Relaxed structures from a DFT study of an O vacancy near the interface of amorphous HfO2 on amorphous InGaZnO4

They can include metastable forms and reference structures, such as a clean host or a free molecule. Learned potentials proposed many of the starting structures, and made any amorphous part.

A reaction's end (Ga20H2Hf40In20O159Zn20, charge +2), relaxed in r2SCAN under constraints:
261
Lattice="11 0 0 0 11 0 0 0 26.3517" pbc="T T T"
O 7.877 1.106 0.077
O 6.043 8.476 0.118
In 1.711 9.358 0.243
O 5.172 0.135 0.461
O 4.399 5.741 0.456
Ga 0.863 4.416 0.689
O 3.433 8.322 0.674
Zn 5.186 2.058 0.899
In 9.568 2.197 0.854
O 10.366 5.653 0.876
O 0.205 7.999 1.139
O 7.705 9.814 1.51
O 7.203 5.557 1.589
Zn 6.986 7.625 1.605
In 4.813 9.624 1.814
In 1.873 1.08 1.865
In 9.736 9.546 1.875
O 0.778 10.318 1.928
Zn 7.274 0.649 1.992
O 0.737 2.909 1.985
O 1.816 5.428 2.023
O 3.61 2.228 2.123
Ga 8.988 5.622 2.222
In 3.634 6.669 2.176
O 6.444 2.475 2.39
O 8.77 7.516 2.376
Zn 6.056 4.335 2.493
Ga 0.674 6.873 2.536
O 9.181 3.781 2.613
O 9.181 1.055 2.754
Zn 2.897 3.865 2.773
O 5.346 7.805 2.807
O 3.27 10.578 2.92
O 2.036 7.919 3.157
O 5.926 10.916 3.297
O 4.492 4.894 3.368
Zn 4.424 1.147 3.599
Zn 8.038 2.541 3.661
In 0.002 3.932 3.737
O 10.483 6.008 3.675
Ga 1.754 9.721 3.688
O 10.222 9.347 3.955
O 1.217 0.674 4.102
O 7.674 5.999 4.521
O 1.939 3.867 4.595
In 9.06 7.669 4.582
In 10.147 0.373 4.655
In 5.745 7.105 4.733
Ga 6.765 10.357 4.804
O 3.63 6.64 4.944
O 7.168 8.63 5.096
O 3.96 2.294 5.21
O 7.059 3.144 5.182
O 10.492 2.614 5.278
O 8.107 0.533 5.357
In 3.798 4.61 5.488
O 2.017 9.345 5.53
In 1.887 1.945 5.567
Ga 7.36 4.79 5.864
O 5.52 0.049 6.017
Zn 5.636 2.097 6.046
Ga 2.855 7.809 6.068
O 5.682 5.484 6.293
O 9.871 7.55 6.519
O 10.758 10.729 6.553
O 4.627 8.285 6.714
Zn 0.373 8.861 6.758
H 2.753 10.437 6.868
Ga 10.591 3.141 7.048
Ga 7.923 0.966 7.139
Ga 4.97 9.933 7.291
O 8.392 4.839 7.404
O 1.752 7.343 7.424
O 1.094 2.047 7.527
O 3.299 4.368 7.538
O 0.086 4.816 7.501
H 3.026 10.861 7.472
Ga 9.755 6.122 7.609
O 6.524 2.054 7.74
Zn 5.53 6.827 7.707
O 9.256 2.157 7.839
Zn 1.807 5.552 8.124
O 8.409 10.622 8.273
In 10.456 0.322 8.487
O 7.144 7.213 8.675
In 7.807 3.39 8.948
O 0.489 9.438 8.869
O 5.612 10.307 8.89
Zn 2.075 2.184 9.129
Ga 4.335 4.339 9.139
O 4.509 6.24 9.233
In 7.456 9.134 9.273
Zn 5.56 1.235 9.42
O 10.108 6.65 9.39
O 3.989 2.525 9.484
O 6.138 4.369 9.934
O 3.637 8.727 9.987
Ga 2.016 9.561 9.975
O 2.244 5.421 10.143
Ga 10.65 8.289 10.075
O 2.181 0.327 10.222
O 7.189 1.854 10.312
O 10.154 0.942 10.418
Ga 3.244 6.947 10.512
O 8.96 3.906 10.64
In 6.344 6.491 10.552
O 9.127 9.097 10.68
Ga 9.586 5.616 10.836
O 1.442 2.655 10.911
O 1.296 8.098 11.007
O 6.399 8.694 11.066
Ga 4.84 9.712 11.145
O 5.053 0.521 11.257
In 8.381 0.533 11.355
Zn 0.695 0.738 11.602
In 3.456 1.774 11.552
Ga 1.698 4.333 11.637
Zn 6.771 3.221 11.717
O 8.153 6.407 11.651
O 10.975 5.127 11.916
O 4.581 6.65 11.863
O 3.55 3.868 12.013
In 9.778 3.193 12.515
In 8.524 8.418 12.643
O 0.319 10.018 12.566
O 4.088 9.3 12.783
O 7.945 2.082 12.896
Ga 4.481 5.13 12.878
Ga 1.019 8.372 13.002
O 6.202 4.446 13.109
O 8.031 10.459 13.055
O 10.818 1.599 13.229
O 2.665 0.999 13.299
O 10.372 7.479 13.307
O 1.98 6.738 13.395
Zn 5.437 8.175 13.493
O 1.286 3.936 13.566
Zn 7.718 5.739 13.716
O 7.137 7.562 13.862
O 9.389 4.605 13.995
Zn 10.343 10.749 13.993
Hf 0.235 5.709 14.108
Zn 3.261 10.308 14.179
Hf 1.499 2.144 14.478
Hf 7.454 0.944 14.652
O 4.252 5.504 14.675
O 1.809 8.86 14.755
O 5.689 2.249 15.084
Hf 2.968 7.14 15.246
O 4.686 8.209 15.327
Hf 5.643 4.221 15.428
O 9.027 10.889 15.399
O 0.721 0.34 15.524
O 8.485 2.362 15.707
O 7.33 5.17 15.655
O 6.111 10.818 15.727
O 2.946 2.648 15.835
O 1.648 5.658 15.797
O 0.155 2.824 15.91
O 10.207 6.026 15.884
O 3.369 10.729 16.059
Hf 9.188 4.285 16.2
Hf 4.551 1.252 16.533
Hf 10.055 1.193 16.581
Hf 1.299 9.739 16.733
Hf 5.838 9.034 16.773
O 7.523 8.061 16.924
O 2.396 7.851 17.121
O 10.799 8.266 17.133
O 5.37 4.296 17.349
Hf 0.6 6.42 17.433
Hf 1.785 3.369 17.472
O 10.889 4.352 17.638
O 10.498 10.62 17.824
O 5.091 7.412 17.913
O 5.872 1.484 18.035
O 8.308 4.649 17.958
Hf 9.043 8.773 18.14
Hf 6.75 6.125 18.168
O 9.348 2.015 18.289
O 3.479 2.279 18.256
O 2.263 10.268 18.351
O 2.119 5.159 18.538
O 5.112 9.938 18.509
O 1.035 1.983 18.626
O 7.975 10.428 18.566
Hf 3.554 8.509 19.003
Hf 5.215 3.221 19.155
O 8.119 7.208 19.201
Hf 9.839 3.819 19.306
O 10.601 6.136 19.312
Hf 9.671 0.457 19.633
Hf 6.322 0.267 19.743
Hf 2.567 0.855 19.672
O 5.85 5.3 19.712
O 1.679 7.786 19.679
O 9.99 8.92 19.98
O 6.851 2.518 20.152
O 4.567 1.295 20.366
Hf 1.402 5.781 20.366
O 8.649 4.817 20.545
O 0.51 0.19 20.609
O 4.276 7.615 20.65
O 3.003 9.943 20.608
O 0.446 4.045 20.713
O 9.695 2.236 20.75
O 4.155 3.849 20.783
O 8.121 0.199 20.926
Hf 9.28 6.74 20.903
Hf 0.812 9.138 21.024
O 2.276 2.006 21.373
O 5.993 9.949 21.438
Hf 4.684 5.738 21.579
Hf 7.537 3.564 21.71
O 0.185 7.045 21.745
O 7.908 7.867 21.848
Hf 0.388 2.248 21.855
O 2.565 5.953 21.982
Hf 4.192 9.248 22.236
Hf 4.125 2.358 22.311
O 6.525 5.228 22.283
Hf 7.905 9.814 22.392
O 2.088 8.715 22.598
O 10.073 9.574 22.579
O 4.038 0.253 22.829
O 6.163 2.444 22.862
O 8.98 5.698 22.862
O 5.096 7.419 23.077
O 8.715 2.925 23.232
O 4.16 4.312 23.207
Hf 1.554 6.986 23.439
O 0.613 0.845 23.461
O 0.424 3.421 23.502
Hf 7.255 6.764 23.525
O 8.523 0.147 24.032
O 7.247 8.793 24.114
O 3.257 2.144 24.299
Hf 9.723 4.436 24.295
Hf 10.413 10.438 24.363
O 3.966 9.293 24.496
O 6.128 0.337 24.569
Hf 7.302 2.033 24.556
O 0.117 6.04 24.594
O 2.974 6.375 24.712
Hf 4.128 0.262 24.849
O 5.884 5.885 24.864
O 0.632 8.653 24.891
Hf 1.22 2.104 24.992
Hf 4.025 4.395 25.169
O 8.482 6.398 25.257
Hf 4.594 7.468 25.296
O 8.281 3.624 25.593
O 5.593 3.101 25.68
Hf 10.17 7.296 25.845
Hf 7.3 10.051 25.768
O 10.767 3.389 25.904
O 9.322 9.268 25.883
O 10.817 0.839 25.953
O 2.276 3.743 26.025
O 2.386 0.402 26.117
Zn 7.002 4.967 26.122

A reaction's end (Ga20H2Hf40In20O159Zn20, charge +2), relaxed in r2SCAN:
261
Lattice="11 0 0 0 11 0 0 0 26.3517" pbc="T T T"
O 7.872 1.114 0.09
O 6.048 8.461 0.111
In 1.727 9.366 0.205
O 4.391 5.744 0.429
O 5.21 0.138 0.461
Ga 0.867 4.405 0.697
O 3.441 8.331 0.664
Zn 5.234 2.071 0.896
In 9.581 2.169 0.866
O 10.385 5.642 0.894
O 0.222 8.006 1.139
O 7.674 9.805 1.524
O 7.183 5.475 1.616
Zn 6.978 7.551 1.57
In 1.91 1.111 1.821
In 4.867 9.615 1.807
In 9.722 9.551 1.861
O 0.788 10.34 1.89
Zn 7.278 0.623 2.037
O 0.743 2.906 1.988
O 1.834 5.423 2.033
O 3.635 2.276 2.097
In 3.643 6.674 2.14
Ga 8.981 5.568 2.206
O 8.767 7.47 2.325
O 6.424 2.399 2.473
Ga 0.676 6.866 2.528
O 9.227 0.988 2.728
O 9.178 3.734 2.65
Zn 6.14 4.277 2.7
Zn 2.936 3.889 2.8
O 5.352 7.783 2.786
O 3.295 10.615 2.814
O 2.047 7.912 3.153
O 4.517 4.934 3.433
O 5.915 10.863 3.398
Zn 4.495 1.198 3.545
Ga 1.787 9.733 3.517
In 0.019 3.914 3.747
O 10.493 5.993 3.674
Zn 8.1 2.431 3.75
O 10.251 9.288 3.924
O 1.252 0.665 4.094
O 7.66 5.949 4.501
In 9.072 7.608 4.54
O 1.966 3.871 4.613
In 10.217 0.3 4.662
In 5.758 7.111 4.72
Ga 6.83 10.329 4.87
O 3.645 6.744 5.021
O 7.219 8.588 5.047
O 6.984 3.165 5.138
O 3.978 2.232 5.197
O 8.216 0.552 5.309
O 10.526 2.584 5.279
O 2.216 9.472 5.397
In 3.78 4.693 5.518
In 1.925 1.939 5.585
Ga 7.321 4.781 5.881
H 1.579 10.024 5.925
Zn 5.607 2.117 6.094
Ga 2.951 7.926 6.186
O 5.928 0.057 6.325
O 5.678 5.543 6.326
O 9.759 7.447 6.535
O 0.041 10.539 6.511
O 4.647 8.459 6.815
Zn 0.187 8.636 7.025
Ga 7.747 0.853 7.124
Ga 10.553 3.12 7.055
O 8.361 4.762 7.412
O 1.71 7.378 7.382
O 1.059 2.01 7.527
O 3.271 4.389 7.539
Ga 4.696 10.197 7.458
H 3.317 10.936 7.514
O 0.037 4.797 7.553
Ga 9.655 6.068 7.687
Zn 5.544 6.961 7.712
O 6.505 2.127 7.784
O 9.226 2.066 7.776
Zn 1.762 5.555 8.14
O 8.469 10.502 8.127
In 10.455 0.31 8.394
O 7.197 7.184 8.679
O 0.437 9.421 8.928
In 7.842 3.327 8.972
O 5.646 10.312 9.027
Zn 2.084 2.124 9.118
Ga 4.366 4.335 9.119
O 4.538 6.233 9.217
In 7.438 9.135 9.255
O 10.102 6.686 9.421
Zn 5.56 1.262 9.475
O 3.98 2.538 9.48
O 6.15 4.335 9.969
O 3.623 8.715 9.953
Ga 2.012 9.559 9.982
O 2.22 5.468 10.131
Ga 10.615 8.32 10.191
O 2.176 0.32 10.252
O 7.234 1.806 10.328
O 10.161 0.899 10.353
In 6.363 6.465 10.545
Ga 3.279 6.946 10.504
O 9.025 3.897 10.61
O 9.072 9.126 10.721
Ga 9.593 5.618 10.85
O 1.432 2.665 10.891
O 1.284 8.123 11.045
O 6.389 8.653 11.075
Ga 4.872 9.759 11.065
O 5.053 0.58 11.324
In 8.436 0.495 11.375
Zn 0.671 0.737 11.583
In 3.426 1.788 11.567
Ga 1.685 4.343 11.614
Zn 6.731 3.163 11.731
O 8.153 6.382 11.672
O 10.982 5.147 11.928
O 4.588 6.638 11.865
O 3.526 3.888 12
In 9.765 3.201 12.52
O 0.266 10.019 12.563
In 8.48 8.411 12.678
O 4.071 9.326 12.705
O 7.946 2.076 12.9
Ga 4.472 5.122 12.884
Ga 1.004 8.387 13.018
O 6.183 4.416 13.121
O 8.002 10.456 13.08
O 10.801 1.595 13.21
O 2.643 1.001 13.311
O 10.355 7.482 13.305
O 1.969 6.744 13.41
Zn 5.395 8.165 13.408
O 1.271 3.932 13.565
Zn 7.698 5.726 13.714
O 7.083 7.541 13.867
O 9.38 4.609 13.997
Zn 10.325 10.753 14.007
Hf 0.233 5.71 14.108
Zn 3.283 10.302 14.148
Hf 1.478 2.144 14.477
Hf 7.437 0.944 14.654
O 4.241 5.5 14.68
O 1.802 8.871 14.75
O 5.67 2.247 15.088
Hf 2.963 7.141 15.243
O 4.668 8.226 15.278
Hf 5.638 4.22 15.428
O 9.007 10.89 15.413
O 0.699 0.346 15.524
O 8.466 2.367 15.711
O 7.322 5.173 15.66
O 6.094 10.822 15.73
O 2.926 2.644 15.837
O 1.643 5.654 15.804
O 0.13 2.83 15.909
O 10.2 6.032 15.883
O 3.356 10.727 16.038
Hf 9.183 4.287 16.199
Hf 4.535 1.248 16.532
Hf 10.035 1.198 16.585
Hf 5.821 9.025 16.74
Hf 1.299 9.751 16.724
O 7.516 8.074 16.916
O 2.389 7.862 17.116
O 10.793 8.278 17.128
O 5.365 4.302 17.351
Hf 0.591 6.429 17.428
Hf 1.777 3.379 17.47
O 10.884 4.361 17.638
O 10.493 10.63 17.831
O 5.076 7.41 17.886
O 5.863 1.487 18.035
O 8.304 4.657 17.96
Hf 9.036 8.785 18.133
Hf 6.745 6.13 18.157
O 9.338 2.027 18.293
O 3.472 2.286 18.256
O 2.267 10.284 18.342
O 2.115 5.167 18.536
O 5.112 9.936 18.492
O 1.028 1.999 18.634
O 7.977 10.442 18.57
Hf 3.551 8.518 18.992
Hf 5.212 3.227 19.149
O 8.112 7.218 19.192
Hf 9.835 3.831 19.305
O 10.597 6.145 19.309
Hf 9.664 0.468 19.635
Hf 6.316 0.269 19.734
Hf 2.559 0.867 19.671
O 5.848 5.314 19.707
O 1.675 7.797 19.675
O 9.984 8.917 19.98
O 6.847 2.529 20.152
O 4.563 1.301 20.364
Hf 1.399 5.791 20.36
O 8.648 4.831 20.548
O 0.505 0.197 20.608
O 4.276 7.628 20.642
O 2.996 9.95 20.604
O 0.442 4.057 20.715
O 9.688 2.248 20.751
O 4.156 3.859 20.777
O 8.113 0.207 20.93
Hf 9.273 6.756 20.895
Hf 0.808 9.146 21.019
O 2.273 2.016 21.377
O 5.986 9.954 21.434
Hf 4.688 5.75 21.57
Hf 7.538 3.573 21.708
O 0.18 7.052 21.743
O 7.899 7.874 21.849
Hf 0.382 2.264 21.853
O 2.564 5.964 21.974
Hf 4.185 9.255 22.229
Hf 4.128 2.369 22.301
O 6.527 5.239 22.28
Hf 7.895 9.818 22.391
O 2.082 8.721 22.598
O 10.063 9.582 22.577
O 4.033 0.263 22.826
O 6.169 2.454 22.868
O 8.981 5.709 22.87
O 5.091 7.431 23.076
O 8.727 2.931 23.225
O 4.16 4.323 23.195
Hf 1.543 6.988 23.429
O 0.608 0.851 23.454
O 0.425 3.433 23.505
Hf 7.264 6.764 23.537
O 8.525 0.161 24.038
O 7.258 8.8 24.122
O 3.268 2.165 24.298
Hf 9.715 4.448 24.306
Hf 10.411 10.444 24.358
Hf 7.327 2.03 24.545
O 3.962 9.305 24.497
O 6.135 0.342 24.56
O 0.116 6.047 24.607
O 2.967 6.377 24.699
Hf 4.139 0.276 24.838
O 5.89 5.891 24.86
O 0.62 8.658 24.883
Hf 1.216 2.112 24.979
Hf 4.008 4.395 25.154
O 8.486 6.399 25.274
Hf 4.591 7.468 25.278
O 8.27 3.631 25.581
O 5.599 3.126 25.688
Hf 7.292 10.06 25.777
O 10.83 0.836 25.947
O 10.758 3.381 25.912
Hf 10.166 7.298 25.86
O 9.322 9.284 25.907
O 2.267 3.744 26.019
O 2.398 0.415 26.099
Zn 6.919 4.899 26.149

A reaction's end (Ga20H2Hf40In20O159Zn20, charge +2), relaxed in r2SCAN:
261
Lattice="11 0 0 0 11 0 0 0 26.3517" pbc="T T T"
O 7.856 1.083 0.077
O 5.991 8.482 0.118
In 1.673 9.391 0.226
O 4.366 5.75 0.397
O 5.138 0.173 0.453
Ga 0.853 4.407 0.717
O 3.377 8.335 0.667
O 10.338 5.627 0.836
Zn 5.139 2.086 0.947
In 9.53 2.209 0.856
O 0.192 7.971 1.184
O 7.643 9.796 1.532
O 7.177 5.544 1.583
Zn 6.925 7.591 1.601
In 1.861 1.132 1.844
In 4.813 9.635 1.787
In 9.686 9.511 1.895
O 0.728 10.334 1.883
Zn 7.236 0.648 2.009
O 0.687 2.898 1.966
O 1.798 5.452 2.038
In 3.593 6.671 2.09
O 3.604 2.297 2.217
Ga 8.983 5.581 2.182
O 6.484 2.492 2.344
O 8.706 7.476 2.391
O 9.176 3.751 2.582
Zn 6.063 4.316 2.55
Ga 0.65 6.873 2.616
O 9.139 1.021 2.736
O 5.263 7.805 2.792
O 3.23 10.624 2.794
Zn 2.943 3.928 2.956
O 1.988 7.927 3.296
O 5.868 10.93 3.32
O 4.556 5.041 3.407
Ga 1.756 9.756 3.587
Zn 4.321 1.119 3.678
Zn 8.056 2.548 3.681
O 10.42 5.965 3.671
In 0.016 3.863 3.765
O 1.133 0.639 4.036
O 10.119 9.293 3.992
In 10.094 0.353 4.6
O 1.906 3.944 4.616
O 7.552 5.854 4.583
In 5.596 6.832 4.632
In 8.92 7.586 4.582
Ga 6.705 10.235 4.777
O 3.528 6.575 5.128
O 6.984 8.474 5.073
O 10.182 2.609 5.195
O 6.94 2.981 5.171
O 8.118 0.314 5.393
O 3.751 2.01 5.428
O 2.427 9.677 5.446
In 3.509 4.537 5.777
In 1.98 0.807 5.906
Ga 7.225 4.61 5.904
Ga 2.845 7.967 6.045
O 5.491 10.921 6.028
Zn 5.545 1.956 6.109
O 5.523 5.235 6.381
O 0.038 10.733 6.519
O 9.695 7.509 6.55
Ga 10.651 3.09 6.9
O 4.532 8.159 6.94
Zn 0.148 8.801 6.893
Ga 8.015 0.852 7.145
O 1.583 7.474 7.26
Ga 5.13 9.763 7.309
O 8.28 4.751 7.425
O 1.085 1.957 7.494
O 0.008 4.789 7.49
Ga 9.606 6.053 7.622
O 6.622 1.935 7.732
Zn 5.566 6.668 7.705
H 3.005 10.526 7.708
O 9.344 2.086 7.8
O 3.068 4.397 7.86
H 3.154 0.044 8.242
Zn 1.639 5.765 8.177
O 8.631 10.508 8.236
In 10.61 0.423 8.545
O 7.193 7.156 8.651
Zn 2.206 2.828 8.76
O 0.448 9.445 8.912
O 5.803 10.225 8.864
In 7.902 3.264 8.979
O 4.123 2.404 9.289
O 4.615 6.123 9.323
In 7.563 9.079 9.265
Zn 5.688 1.139 9.381
O 10.101 6.674 9.382
Ga 4.473 4.24 9.501
O 3.635 8.724 9.984
O 6.312 4.295 10.052
Ga 10.602 8.314 10.137
Ga 1.989 9.514 10.052
O 2.047 5.775 10.157
O 2.082 0.271 10.29
O 7.275 1.742 10.371
O 10.14 0.995 10.49
Ga 3.388 6.958 10.51
O 1.551 2.809 10.608
O 9.134 3.866 10.552
In 6.455 6.468 10.568
Ga 9.652 5.588 10.823
O 9.103 9.126 10.796
O 6.429 8.65 11.046
O 1.187 8.199 11.109
O 5.033 0.479 11.151
Ga 4.886 9.675 11.163
In 3.38 1.705 11.27
O 3.76 4.02 11.429
Ga 1.742 4.43 11.45
In 8.433 0.394 11.452
Zn 0.685 0.706 11.601
O 8.235 6.364 11.671
Zn 6.777 3.055 11.778
O 0.017 5.085 11.942
O 4.659 6.668 11.896
In 9.834 3.148 12.448
O 0.25 10.079 12.652
Ga 4.466 5.068 12.778
In 8.568 8.416 12.801
O 4.1 9.279 12.777
O 8.102 2.032 12.93
O 6.129 4.303 13.098
Ga 1.003 8.447 13.063
O 2.941 1.073 13.235
O 0.165 1.781 13.202
O 8.005 10.425 13.206
O 1.773 4.091 13.359
O 1.961 6.828 13.429
O 10.402 7.472 13.358
Zn 5.411 8.066 13.456
Zn 7.67 5.628 13.613
O 7.12 7.46 13.832
O 9.439 4.594 13.932
Hf 0.277 5.697 14.061
Zn 3.358 10.347 14.194
Zn 10.732 10.975 14.177
Hf 1.883 2.362 14.34
O 4.186 5.492 14.545
Hf 7.735 0.946 14.775
O 1.838 8.941 14.794
O 5.987 2.257 15.163
Hf 2.943 7.149 15.243
O 4.692 8.125 15.295
Hf 5.481 4.178 15.423
O 9.376 0.052 15.494
O 7.206 5.134 15.538
O 1.042 0.395 15.639
O 8.846 2.464 15.74
O 3.391 2.844 15.728
O 0.641 2.897 15.799
O 1.662 5.595 15.787
O 10.214 6.067 15.807
O 6.456 10.855 15.888
O 3.869 10.639 16.028
Hf 9.036 4.438 16.141
Hf 4.794 1.285 16.552
Hf 10.428 1.424 16.729
Hf 5.702 9.131 16.736
Hf 1.173 9.683 16.789
O 7.394 8.11 16.956
O 2.282 7.822 17.108
O 10.686 8.244 17.152
Hf 1.93 3.457 17.367
O 5.36 4.389 17.368
Hf 0.532 6.392 17.391
O 10.805 4.277 17.538
O 8.217 4.753 17.927
O 4.967 7.477 17.915
O 10.526 10.656 17.858
O 5.972 1.557 18.113
Hf 8.946 8.799 18.146
O 3.52 2.317 18.217
Hf 6.639 6.213 18.165
O 1.064 1.941 18.322
O 9.344 2.016 18.343
O 2.313 10.277 18.262
O 2.061 5.197 18.5
O 5.106 9.988 18.557
O 7.956 10.461 18.643
Hf 3.502 8.545 19.017
Hf 5.231 3.291 19.186
O 8.049 7.255 19.21
Hf 9.783 3.859 19.272
O 10.554 6.121 19.258
Hf 2.563 0.874 19.61
Hf 9.598 0.473 19.654
O 5.767 5.399 19.725
O 1.631 7.829 19.691
Hf 6.295 0.28 19.796
O 9.941 8.91 19.981
O 6.835 2.619 20.222
Hf 1.351 5.81 20.344
O 4.549 1.331 20.355
O 0.484 0.235 20.548
O 8.595 4.859 20.502
O 0.432 4.037 20.624
O 2.956 10.006 20.591
O 4.223 7.676 20.677
O 9.656 2.28 20.778
O 4.114 3.887 20.769
Hf 9.232 6.763 20.872
O 8.074 0.243 20.991
Hf 0.745 9.184 21.03
O 2.249 2.031 21.298
O 5.963 9.954 21.475
Hf 4.64 5.778 21.582
O 0.131 7.03 21.724
Hf 0.367 2.272 21.84
Hf 7.564 3.626 21.777
O 7.904 7.872 21.878
O 2.515 5.968 21.957
Hf 4.139 9.278 22.242
Hf 4.102 2.388 22.291
O 6.476 5.262 22.277
Hf 7.867 9.823 22.422
O 2.036 8.734 22.582
O 10.069 9.6 22.56
O 4.004 0.288 22.82
O 8.913 5.612 22.842
O 6.137 2.487 22.887
O 5.05 7.449 23.089
O 4.118 4.34 23.186
O 8.7 2.901 23.298
O 0.592 0.857 23.436
Hf 1.51 6.995 23.418
O 0.401 3.447 23.48
Hf 7.242 6.756 23.537
O 8.501 0.122 24.048
O 7.227 8.781 24.136
O 3.233 2.182 24.278
Hf 9.689 4.443 24.34
Hf 10.395 10.454 24.367
O 3.917 9.326 24.495
O 6.109 0.325 24.554
Hf 7.266 2.035 24.58
O 0.08 6.06 24.571
O 2.931 6.391 24.685
Hf 4.107 0.297 24.844
O 5.868 5.896 24.852
O 0.6 8.664 24.896
Hf 1.187 2.122 24.972
Hf 3.98 4.391 25.149
O 8.484 6.391 25.238
Hf 4.56 7.478 25.262
O 8.245 3.621 25.641
O 5.549 3.107 25.693
Hf 7.281 10.051 25.781
O 10.786 0.849 25.921
O 10.754 3.388 25.897
Hf 10.16 7.296 25.863
O 9.302 9.265 25.916
O 2.249 3.745 26.027
O 2.36 0.449 26.107
Zn 6.911 4.925 26.137
